Relaxed structures: amorphous Sn50Ga24Si18Al8 oxide

A learned potential made each cell by melting and quenching, and DFT then relaxed it at 0 K.

A cell of the glass, with its volume free (Al3Ga9O66Si6Sn18), relaxed in r2SCAN+rVV10:
102
Lattice="10.7083 0 0 0 10.7083 0 0 0 10.7083" pbc="T T T"
O 10.463 8.67 0.001
O 4.844 8.336 0.147
O 4.248 3.19 0.319
Al 8.658 8.464 0.343
O 2.372 9.513 0.282
Sn 2.298 2.788 0.36
O 0.171 6.099 0.452
Si 3.972 9.64 0.518
O 8.697 3.867 0.763
O 0.342 2.391 0.947
O 6.04 4.875 0.943
O 3.473 6.216 0.985
Sn 5.561 6.811 1.189
O 6.415 1.828 1.332
Sn 10.473 4.457 1.64
Sn 0.411 7.793 1.801
Sn 8.377 2.128 1.907
Ga 5.419 3.343 1.897
O 1.762 4.255 1.917
O 2.57 1.414 1.982
O 9.065 8.214 2.072
O 4.058 9.897 2.149
Ga 0.711 1.026 2.329
O 6.572 8.249 2.26
O 9.599 0.593 2.552
O 0.942 9.695 2.692
O 2.131 7.396 2.834
Sn 3.03 5.456 2.866
O 10.446 6.152 2.892
O 9.582 3.375 3.076
O 4.042 3.631 3.126
O 7.22 0.363 3.245
O 4.863 6.335 3.159
Si 7.858 7.774 3.151
O 6.893 3.212 3.298
Ga 5.582 10.158 3.257
O 7.85 6.208 3.568
Sn 2.625 9.207 3.698
Sn 3.139 1.928 3.935
O 5.024 1.182 3.976
O 1.041 1.91 4.015
O 4.66 8.875 4.252
O 8.001 8.708 4.433
Sn 8.861 10.494 4.388
Al 6.705 1.692 4.577
O 0.679 4.62 4.744
Sn 7.06 4.681 4.71
Ga 9.968 5.907 4.669
O 2.778 0.116 4.932
O 8.692 1.714 4.941
O 3.064 5.638 4.886
Sn 10.249 2.927 4.989
Sn 4.464 7.128 5.171
O 8.899 4.545 5.465
O 2.595 8.295 5.588
O 10.366 9.914 5.554
O 6.935 0.266 5.735
O 6.334 3.036 5.745
O 9.975 7.305 5.749
O 3.314 2.955 5.764
O 5.941 5.904 5.793
Sn 2.037 4.431 6.18
Ga 3.495 10.08 6.511
Si 10.072 8.653 6.59
O 0.691 2.917 6.725
Ga 4.867 2.772 6.825
O 5.177 9.242 6.772
Si 6.014 10.591 6.984
O 4.708 0.945 7.081
O 3.899 6.839 7.112
O 1.405 5.884 7.348
Al 2.293 7.625 7.337
O 8.857 9.172 7.54
Ga 5.406 6.015 7.738
O 0.596 8.343 7.664
O 4.791 4.183 7.955
O 2.781 9.361 8.041
O 9.18 1.913 8.064
O 6.813 7.109 8.102
O 6.839 0.167 8.359
Ga 0.428 2.18 8.45
O 9.419 6.558 8.714
Sn 8.862 0.01 8.766
O 0.144 0.225 8.966
O 7.373 4.869 9.103
Si 7.859 6.446 9.108
O 10.391 3.858 9.219
Sn 0.442 5.716 9.164
O 2.071 2.042 9.254
O 6.457 2.59 9.38
O 2.154 7.198 9.388
Sn 1.272 9.363 9.38
Sn 8.461 3.227 9.508
O 4.693 5.954 9.603
Ga 5.418 4.102 9.826
O 2.211 4.745 9.857
Si 3.143 6.064 10.118
Sn 6.429 0.786 10.305
O 4.59 0.188 10.422
O 7.845 9.815 10.367
O 8.5 1.427 10.547
O 7.669 7.05 10.647

A cell of the glass, with its volume free (Al2Ga8O65Si7Sn18), relaxed in r2SCAN+rVV10:
100
Lattice="10.911 0 0 0 10.911 0 0 0 10.911" pbc="T T T"
O 3.519 3.442 0.007
O 2.69 8.918 0.066
Sn 5.573 2.87 0.158
O 0.335 3.263 0.276
Al 8.857 7.123 0.405
O 6.989 7.246 0.41
O 2.279 0.769 0.576
Sn 6.661 9.181 0.668
O 6.127 4.628 0.854
O 10.042 1.035 1.038
O 2.645 6.336 1.139
O 10.01 6.199 1.31
O 8.621 8.805 1.293
O 5.188 10.381 1.278
Sn 0.627 10.704 1.319
Si 2.813 7.906 1.41
O 8.925 3.593 1.659
O 6.048 2.315 2.121
O 4.191 8.291 2.106
Sn 10.516 2.478 2.341
Ga 7.17 3.848 2.334
O 1.547 8.453 2.268
O 10.602 9.71 2.814
O 6.587 9.061 2.878
O 7.611 5.552 3.042
O 0.979 1.061 3.059
Ga 8.532 9.006 3.103
Si 4.947 9.412 3.082
Sn 9.733 5.685 3.171
O 0.09 4.091 3.472
Si 0.463 8.136 3.533
O 9.738 7.666 3.603
O 4.575 10.885 3.553
Al 5.535 1.407 3.685
O 0.869 6.53 3.829
O 9.426 1.556 3.881
O 7.417 3.309 4.313
Sn 10.767 0.028 4.473
O 4.6 2.558 4.498
O 4.466 8.56 4.502
O 6.956 0.904 4.679
O 8.989 9.873 4.67
Ga 1.316 4.987 4.755
O 0.979 9.063 4.847
O 3.002 4.513 4.899
Si 8.243 1.955 5.021
Sn 7.15 5.204 5.016
O 5.507 6.21 5.098
O 9.082 5.646 5.191
Si 5.4 7.75 5.535
Si 3.802 3.318 5.629
O 6.906 8.316 5.712
O 9.27 3.002 5.976
O 3.246 10.49 6.051
O 0.447 0.74 6.228
Sn 7.749 10.046 6.22
O 8.684 0.864 6.316
Sn 2.552 8.686 6.261
O 0.493 4.515 6.391
O 2.016 6.817 6.44
O 2.841 2.461 6.599
O 4.955 3.979 6.63
Ga 9.453 4.668 6.797
O 7.374 4.722 7.02
O 4.564 8.029 6.951
Sn 2.27 0.725 7.296
Sn 10.086 1.826 7.474
O 6.727 2.181 7.594
Si 6.192 3.691 7.602
O 9.009 9.195 7.642
O 9.987 6.219 7.742
O 6.428 10.332 7.723
Sn 1.07 5.767 7.825
O 1.763 9.465 7.995
Ga 8.757 7.458 8.249
Ga 5.722 8.654 8.288
O 0.873 1.648 8.547
O 9.718 3.564 8.506
O 6.917 7.207 8.484
O 9.195 0.74 8.897
O 1.941 4.328 9.044
O 3.161 0.892 9.116
Sn 7.149 0.926 9.086
O 5.828 4.088 9.151
O 1.557 6.845 9.451
Ga 1.395 8.674 9.6
Ga 9.404 9.867 9.554
O 4.522 6.427 9.754
O 9.461 7.973 9.874
O 5.15 9.186 9.915
Sn 6.392 5.845 10.048
O 5.409 1.151 10.15
Sn 1.899 2.386 10.107
O 8.421 5.478 10.212
O 7.679 10.253 10.242
O 7.603 2.488 10.406
Sn 2.987 5.43 10.36
O 0.213 9.862 10.408
Sn 9.269 3.662 10.497
Sn 3.939 10.657 10.619

A cell of the glass, with its volume free (Al3Ga9O64Si6Sn17), relaxed in r2SCAN+rVV10:
99
Lattice="10.6908 0 0 0 10.6908 0 0 0 10.6908" pbc="T T T"
O 6.272 2.87 0.137
O 0.067 5.988 0.056
O 0.632 3.526 0.153
O 3.675 3.856 0.399
O 9.012 9.352 0.396
Sn 9.43 7.409 0.527
O 4.054 8.881 0.624
Sn 7.153 4.995 0.725
Ga 7.225 9.896 0.708
O 4.98 6.395 0.987
O 1.916 1.464 1.22
Sn 3.785 0.201 1.306
Ga 1.473 6.353 1.267
O 5.799 0.195 1.405
O 8.242 1.456 1.616
O 0.304 7.687 1.8
Si 4.337 7.676 1.792
O 8.026 6.487 1.9
Sn 6.352 2.093 2.004
Sn 3.106 3.563 2.316
O 4.36 2.008 2.376
O 2.9 7.225 2.441
O 6.49 4.095 2.528
O 1.647 4.969 2.472
O 7.765 9.626 2.643
O 5.364 8.128 2.945
O 2.91 10.218 2.9
O 9.721 4.412 2.967
O 10.622 10.023 2.982
Sn 8.921 0.458 3.348
Sn 1.417 0.717 3.341
O 10.373 1.85 3.33
Ga 0.091 8.283 3.536
O 3.949 4.943 3.604
Sn 7.192 8.032 3.689
O 7.105 1.535 3.84
O 2.049 2.643 3.758
Ga 8.748 5.657 3.765
Ga 2.382 6.03 3.975
O 9.165 7.484 3.95
Sn 0.251 3.579 4.29
Ga 5.647 4.845 4.259
O 7.008 6.075 4.377
O 1.146 7.304 4.686
O 9.316 0.058 5.323
O 1.27 0.36 5.282
Si 6.352 1.702 5.254
O 5.584 3.171 5.296
O 1.495 4.881 5.291
O 5.445 0.418 5.537
O 9.567 4.876 5.542
O 7.295 8.826 5.512
Si 10.612 0.688 6.075
O 10.409 2.384 6.079
O 4.965 5.608 6.144
O 4.427 8.68 6.065
O 7.515 1.776 6.367
Sn 0.263 6.206 6.385
O 9.591 7.667 6.64
Si 4.609 10.193 6.602
Si 8.187 8.411 6.806
O 3.359 0.47 6.92
Ga 5.235 7.278 6.858
Sn 9.031 3.523 7.138
O 7.386 4.568 7.219
Sn 5.543 4.006 7.286
O 1.735 6.798 7.533
O 0.248 0.15 7.63
O 7.045 7.456 7.579
O 8.388 9.761 7.816
O 5.55 10.058 8.01
Sn 7.126 0.767 8.089
O 5.624 2.172 8.213
O 10.279 4.707 8.179
Sn 2.326 0.264 8.546
O 8.685 2.129 8.553
O 4.008 4.089 8.591
O 3.201 9.094 8.659
O 4.854 7.227 8.78
Sn 1.569 7.934 9.102
O 1.83 2.01 9.225
Al 6.723 7.05 9.297
O 10.27 8.07 9.269
Sn 9.889 10.09 9.361
Al 4.779 8.989 9.51
O 6.114 5.299 9.679
Ga 4.633 2.568 9.827
O 1.216 9.875 9.901
O 7.65 0.442 9.978
O 4.01 0.745 10.044
Al 10.236 4.557 9.956
Sn 4.124 5.563 10
O 8.174 6.453 10.045
O 6.413 8.624 10.206
O 2.502 6.674 10.381
O 10.279 1.157 10.463
Ga 8.561 2.066 10.521
Si 1.008 2.011 10.625
O 8.715 3.924 10.689

A cell of the glass, with its volume free (Al3Ga9O66Si6Sn18), relaxed in r2SCAN+rVV10:
102
Lattice="10.7852 0 0 0 10.7852 0 0 0 10.7852" pbc="T T T"
O 0.144 2.469 0.002
O 6.926 6.35 0.147
Sn 9.157 9.077 0.091
O 4.345 0.536 0.258
O 9.769 7.259 0.422
O 2.787 3.365 0.469
O 5.288 3.144 0.918
O 4.91 8.675 0.925
O 1.762 6.121 1.042
Sn 3.008 7.786 1.238
O 1.824 0.694 1.313
O 10.382 4.829 1.445
O 9.39 10.578 1.418
Sn 7.045 2.615 1.534
O 7.793 8.573 1.621
O 6.793 0.564 1.738
Sn 10.737 1.312 1.662
Sn 7.577 6.564 1.969
Sn 0.1 6.816 2.021
Sn 4.92 10.505 2.042
O 1.036 8.557 2.1
O 9.105 2.454 2.174
O 7.906 4.558 2.151
Sn 2.937 2.555 2.4
Si 9.432 4.038 2.524
O 0.906 2.915 2.651
O 3.248 9.603 2.72
Sn 7.884 10.081 2.92
O 4.4 1.394 2.966
O 5.966 6.371 3.111
O 3.364 7.056 3.055
O 3.646 4.269 3.242
O 9.203 6.721 3.259
Al 1.598 9.683 3.341
O 0.323 0.209 3.371
O 5.96 9.389 3.443
O 6.557 2.858 3.597
O 0.906 6.301 3.817
O 9.875 4.184 4.077
O 8.181 0.802 4.217
Sn 5.476 4.593 4.221
Ga 2.632 5.579 4.229
Sn 4.867 7.809 4.208
O 2.406 1.891 4.347
O 8.94 9.216 4.489
Ga 0.88 2.957 4.59
Si 6.932 1.73 4.807
Sn 10.112 6.03 5.088
O 1.163 9.325 5.065
Sn 10.283 10.686 5.144
O 5.666 0.828 5.214
O 7.156 5.111 5.173
O 4.257 6.016 5.173
Ga 3.991 1.596 5.276
O 1.599 4.444 5.463
O 10.431 1.92 5.587
O 4.731 3.334 5.711
O 3.728 8.738 5.686
O 6.288 7.826 5.771
O 7.611 2.497 6.023
Ga 8.016 8.758 6.05
O 8.8 7.066 6.417
Al 9.209 2.908 6.5
O 0.876 6.791 6.474
Al 2.01 8.348 6.488
O 9.893 4.586 6.61
O 3.085 1.094 6.803
Sn 7.105 6.008 6.885
O 9.743 9.982 6.931
O 7.135 9.91 7.118
Ga 4.917 8.377 7.157
Ga 4.994 3.804 7.455
Sn 0.942 4.976 7.485
O 3.266 7.581 7.777
O 1.384 9.308 7.814
O 0.603 0.952 7.948
Si 2.058 1.682 7.861
O 1.798 3.26 7.917
O 6.774 4.328 7.92
O 3.947 5.111 8.007
Si 0.102 10.195 8.102
O 8.931 2.446 8.17
O 6.045 7.091 8.184
Si 6.753 10.117 8.656
O 5.166 2.533 8.769
Ga 7.096 2.533 8.815
Si 3.35 6.334 8.812
O 5.217 9.434 8.767
O 1.841 5.805 9.154
O 7.025 0.742 9.277
O 2.721 1.401 9.347
O 10.544 4.615 9.311
O 10.323 10.035 9.607
Ga 9.58 3.089 9.732
O 7.518 9.004 9.683
Sn 5.832 7.744 10.138
O 4.056 6.718 10.234
Ga 4.262 2.376 10.372
O 2.268 8.741 10.429
O 7.883 3.026 10.498
Sn 2.573 10.61 10.471
Sn 1.165 4.48 10.772

A cell of the glass, with its volume free (Al3Ga7O63Si7Sn17), relaxed in r2SCAN+rVV10:
97
Lattice="10.5361 0 0 0 10.5361 0 0 0 10.5361" pbc="T T T"
O 6.581 0.966 0.017
O 8.807 4.661 0.124
O 3.652 7.167 0.063
O 2.521 9.629 0.269
Si 5.089 0.889 0.591
O 9.487 1.797 0.551
O 8.692 7.327 0.668
Sn 1.64 3.736 0.897
Sn 4.679 5.464 0.983
Al 9.511 0.162 1.335
Ga 8.927 3.36 1.434
O 0.242 9.413 1.361
O 5.025 9.892 1.427
O 2 2.004 1.66
O 6.187 4.602 1.848
Sn 3.352 8.66 1.76
O 4.922 1.832 1.915
O 3.092 4.672 1.853
O 8.036 9.785 1.921
O 0.016 3.825 2.311
O 4.627 7.086 2.302
Sn 8.427 7.711 2.485
O 7.892 2.501 2.636
Ga 6.119 3.131 2.927
O 1.998 7.901 2.932
Sn 6.305 9.871 3.013
O 2.687 10.402 2.999
O 9.994 0.522 3.097
Sn 3.174 1.801 3.212
Sn 0.88 9.548 3.373
O 6.822 8.051 3.503
O 9.97 8.062 3.698
O 8.825 5.936 3.752
O 6.559 0.992 4.062
Ga 8.527 1.104 4.146
O 4.469 3.064 4.052
Al 0.203 3.502 4.064
Ga 4.651 7.02 4.111
O 4.563 8.938 4.197
O 1.579 2.427 4.516
Si 10.183 6.663 4.642
O 6.647 3.759 4.738
O 0.512 5.167 4.714
O 9.435 2.554 4.959
O 4.06 0.814 5.133
O 5.99 6.381 5.202
O 3.45 6.113 5.311
O 1.027 7.347 5.338
Sn 7.714 5.276 5.425
O 1.077 10.144 5.416
O 8.437 10.216 5.447
Si 4.473 9.831 5.564
Sn 5.471 2.263 5.71
Ga 1.275 1.367 6.005
Al 1.794 5.748 5.98
O 9.146 6.764 5.993
O 5.951 9.838 6.175
O 7.362 2.154 6.587
O 9.049 4.33 6.591
Si 8.944 2.725 6.678
Sn 4.877 5.584 6.687
O 3.429 9.253 6.667
Si 7.505 9.803 6.715
O 4.505 3.655 6.915
Sn 1.335 8.697 6.851
O 1.873 4.296 6.975
O 10.316 1.761 7.103
O 6.78 5.399 7.348
O 7.516 8.227 7.257
O 2.483 1.418 7.441
O 1.621 6.778 7.536
Si 8.947 7.515 7.465
O 5.085 1.288 7.618
O 10.037 8.657 7.574
O 7.813 0.082 8.086
O 4.155 6.731 8.093
Sn 2.918 3.214 8.215
O 8.671 2.754 8.527
Sn 3.652 10.495 8.48
O 1.796 9.626 8.595
Sn 6.781 1.668 8.689
O 8.94 6.392 8.671
Sn 10.241 1.675 9.193
Sn 7.432 4.922 9.21
O 5.133 9.376 9.163
Sn 2.31 6.35 9.317
O 6.166 3.447 9.374
Ga 5.169 7.627 9.351
O 1.341 2.746 9.57
O 3.359 4.56 9.662
O 10.282 10.357 9.858
O 3.946 1.243 10.025
O 0.789 7.702 9.99
O 6.113 6.247 10.135
Ga 9.914 6.345 10.341
Si 0.996 9.321 10.284
O 0.91 5.3 10.393

A cell of the glass, with its volume free (Al3Ga9O66Si6Sn18), relaxed in r2SCAN+rVV10:
102
Lattice="10.7535 0 0 0 10.7535 0 0 0 10.7535" pbc="T T T"
Al 8.852 0.083 0.015
O 10.641 5.475 0.159
O 4.215 9.723 0.24
O 2.354 0.989 0.304
Sn 1.723 4.784 0.553
O 0.591 3.068 0.728
Sn 6.068 9.051 0.731
Ga 3.88 2.017 0.849
O 10.223 0.679 1.04
O 5.815 2.377 1.027
O 6.415 7.139 1.027
Sn 9.577 4.075 1.135
O 7.879 5.119 1.346
O 2.504 6.359 1.342
O 7.868 9.908 1.277
O 1.09 8.734 1.354
O 3.249 3.638 1.623
Sn 2.477 10.199 1.585
O 8.34 2.581 1.717
Si 1.83 7.56 2.177
O 3.996 0.677 2.286
Si 6.851 2.518 2.282
O 8.576 7.236 2.637
O 3.166 8.49 2.625
Si 10.52 0.828 2.667
O 6.007 9.04 2.736
O 10.623 4.767 2.799
O 4.865 6.014 2.854
O 1.223 0.231 2.973
O 6.227 3.848 3.019
Sn 6.966 5.881 2.953
Sn 8.135 9.092 3.172
O 6.648 1.223 3.265
O 9.262 0.033 3.419
O 10.343 2.273 3.353
Sn 4.173 4.202 3.388
O 1.116 7.021 3.499
Sn 4.688 7.907 3.749
Ga 4.845 0.685 3.947
Sn 10.042 6.441 3.889
Ga 0.617 3.57 4.107
O 2.384 4.242 4.317
O 8.406 5.222 4.312
O 4.166 2.408 4.509
O 6.427 7.089 4.594
O 9.681 8.341 4.624
O 4.537 9.724 4.804
Sn 7.985 0.892 4.936
O 7.375 9.733 4.913
O 3.731 7.011 5.243
O 7.629 2.817 5.338
O 1.803 9.032 5.294
O 5.251 4.552 5.365
O 10.614 5.045 5.5
O 1.12 2.372 5.628
O 5.935 0.886 5.703
Al 2.678 3.198 5.781
Al 8.7 4.194 5.785
Sn 10.727 9.556 5.845
O 9.667 0.605 5.96
Si 2.614 7.88 6.084
Sn 5.679 2.792 6.251
Sn 5.953 6.145 6.375
Sn 5.768 9.671 6.41
O 1.464 6.899 6.649
O 7.658 5.111 6.93
Si 0.823 5.442 6.895
O 3.817 2.624 7.02
O 2.034 4.381 7.032
O 9.504 3.314 7.192
O 6.485 7.905 7.161
O 3.609 8.466 7.229
Sn 0.061 1.779 7.316
O 0.919 10.669 7.308
O 7.514 10.275 7.446
O 9.956 8.629 7.487
O 4.746 5.453 7.806
O 6.483 2.293 8.034
O 10.581 5.604 8.123
O 4.833 10.511 8.103
Ga 8.94 4.916 8.42
Sn 8.143 8.51 8.43
Ga 3.063 3.201 8.602
Ga 6.5 0.347 8.757
O 1.406 2.437 8.794
Ga 0.166 9.724 8.841
Sn 3.641 9.114 9.11
O 8.136 6.61 9.151
O 10.169 0.893 9.254
Si 4.408 5.751 9.355
O 6.581 9.226 9.593
O 1.776 9.356 9.604
O 3.017 4.848 9.663
O 4.276 7.285 9.746
O 4.363 2.46 9.8
Sn 6.433 2.988 9.918
O 8.248 3.978 9.893
O 9.341 9.359 9.86
O 7.443 1.097 10.141
O 5.685 4.978 10.14
Ga 0.736 1.582 10.385
Ga 7.231 6.014 10.614
